Relaxed point defects in NiLu2MgCd (Amm2)

Each is one defect in a periodic cell, named by the atoms that it adds and removes. Nearby atoms may have rearranged, and its site needn't be the most stable one. Unless it was free, the lattice is the bulk crystal's, which may come from another functional.

One interstitial H atom (Cd4HLu8Mg4Ni4), relaxed in r2SCAN with the lattice free:
21
Lattice="-7.5446 0 0 -11.3169 -3.5737 0.0001 0 -1.7873 16.1405" pbc="T T T"
Ni -15.093 -3.52 0.745
Ni -11.307 -3.52 0.745
Lu -9.428 -1.724 1.488
Lu -5.656 -1.739 1.485
Mg -15.125 -3.518 3.542
Mg -11.276 -3.518 3.542
Cd -5.656 -1.79 5.123
Cd -9.428 -1.675 5.125
Lu -15.145 -3.52 6.979
Lu -11.255 -3.52 6.979
Cd -5.656 -1.853 8.8
Cd -9.428 -1.62 8.802
Lu -11.205 -3.525 10.534
Lu -7.651 -3.525 10.534
H -9.428 -3.527 11.691
Mg -5.656 -1.816 12.547
Mg -1.883 -1.661 12.545
Lu -11.327 -3.525 14.591
Lu -7.529 -3.525 14.591
Ni -1.883 -1.753 15.395
Ni -5.656 -1.723 15.386
